Relaxed structures: Im-3m Na(100) on Pa-3 MgSe2(100)

5 cells of Na(100) on 2 of MgSe2(100), with [012] along [011]; the film is strained by −2.6% and −2.6% in the plane and +4.3% along its normal. The learned potential PET-MAD placed the film on the substrate, for up to three pairs of terminations. DFT then relaxed up to 6 Å on each side of the interface, with the rest of the substrate held and the rest of the film rigid, and the same atoms of each slab alone.

The interface (Mg24Na30Se48), relaxed in r2SCAN+rVV10:
102
Lattice="6.4411 6.4411 0 -6.4411 6.4411 0 0 0 44.8" pbc="T T F"
Se -0.71 0.814 7.175
Se -2.513 4.031 7.17
Se 3.928 4.031 7.17
Se -0.71 7.255 7.175
Mg -0.119 3.251 8.101
Mg -3.104 6.468 8.101
Mg 3.337 6.468 8.101
Mg -0.119 9.692 8.101
Se 2.534 2.607 8.492
Se -5.755 5.831 8.495
Se 0.686 5.831 8.495
Se 2.534 9.049 8.492
Se -0.709 2.509 10.525
Se -2.512 5.727 10.527
Se 3.929 5.727 10.527
Se -0.709 8.95 10.525
Mg 3.185 3.2 11.118
Mg -6.407 6.424 11.121
Mg 0.034 6.424 11.121
Mg 3.185 9.642 11.118
Se 0.686 3.907 11.846
Se -3.907 7.127 11.846
Se 2.534 7.127 11.846
Se 0.686 10.348 11.846
Se -0.686 0.686 13.694
Se -2.534 3.907 13.694
Se 3.907 3.907 13.694
Se -0.686 7.127 13.694
Mg 0 3.22 14.38
Mg -3.22 6.441 14.38
Mg 3.22 6.441 14.38
Mg 0 9.662 14.38
Se 2.534 2.534 15.066
Se -5.755 5.755 15.066
Se 0.686 5.755 15.066
Se 2.534 8.976 15.066
Se -0.686 2.534 16.915
Se -2.534 5.755 16.915
Se 3.907 5.755 16.915
Se -0.686 8.976 16.915
Mg 0 0 17.601
Mg -3.22 3.22 17.601
Mg 3.22 3.22 17.601
Mg 0 6.441 17.601
Se 0.686 3.907 18.287
Se -3.907 7.127 18.287
Se 2.534 7.127 18.287
Se 0.686 10.348 18.287
Se -2.506 3.919 20.078
Se 5.724 7.092 20.105
Se 3.899 3.918 20.178
Se -0.67 7.145 20.179
Mg 0.008 3.157 20.824
Mg 3.23 6.406 20.78
Mg -3.209 6.481 20.837
Mg -0.064 9.679 20.873
Se 2.512 8.943 21.359
Se 0.693 12.181 21.439
Se 2.512 2.597 21.583
Se 0.721 5.775 21.562
Se -0.489 2.39 23.324
Se -2.685 5.993 23.396
Mg -2.922 3.422 23.5
Se -0.799 9.265 23.639
Mg -5.244 6.747 23.859
Mg -0.082 6.739 23.891
Se 3.365 5.503 24.066
Mg 1.378 3.702 24.538
Se 2.444 7.646 24.744
Se 0.956 10.586 24.705
Na -1.12 2.078 26.081
Se -0.201 5.144 26.075
Na -2.347 6.879 26.069
Na -1.52 10.642 26.146
Se -4.742 8.09 26.184
Na 2.153 6.113 27.096
Na 2.109 9.545 27.112
Na -5.507 6.225 28.32
Na 2.366 3.003 28.645
Na -1.202 4.59 28.742
Na -0.303 8.255 29.119
Na 3.982 7.419 29.47
Na -1.463 10.959 30.94
Na 2.361 10.026 30.953
Na 1.224 5.786 31.197
Na -2.812 7.085 31.169
Na 0.059 2.098 31.329
Na 2.461 3.316 33.367
Na -1.404 4.604 33.367
Na -5.268 5.892 33.367
Na 3.749 7.18 33.367
Na -0.115 8.469 33.367
Na -0.113 2.025 35.524
Na 1.175 5.89 35.524
Na -2.69 7.178 35.524
Na 2.463 9.755 35.524
Na -1.402 11.043 35.524
Na 2.47 3.314 37.783
Na -1.395 4.602 37.783
Na -5.259 5.891 37.783
Na 3.758 7.179 37.783
Na -0.106 8.467 37.783

The strained slab of Im-3m Na(100) alone (Na30), relaxed in r2SCAN+rVV10:
30
Lattice="6.4411 6.4411 0 -6.4411 6.4411 0 0 0 24" pbc="T T F"
Na -0.129 2.016 6.509
Na 1.16 5.881 6.509
Na -2.705 7.169 6.509
Na 2.448 9.746 6.509
Na -1.417 11.034 6.509
Na 2.441 3.305 8.768
Na -1.423 4.593 8.768
Na -5.288 5.882 8.768
Na 3.729 7.17 8.768
Na -0.135 8.458 8.768
Na -0.139 2.017 10.928
Na 1.149 5.882 10.928
Na -2.715 7.17 10.928
Na 2.438 9.746 10.928
Na -1.427 11.035 10.928
Na 2.437 3.307 13.074
Na -1.427 4.595 13.074
Na -5.292 5.883 13.074
Na 3.725 7.172 13.074
Na -0.139 8.46 13.074
Na -0.137 2.017 15.232
Na 1.151 5.881 15.232
Na -2.714 7.17 15.232
Na 2.439 9.746 15.232
Na -1.425 11.034 15.232
Na 2.446 3.305 17.491
Na -1.419 4.594 17.491
Na -5.283 5.882 17.491
Na 3.734 7.17 17.491
Na -0.13 8.458 17.491
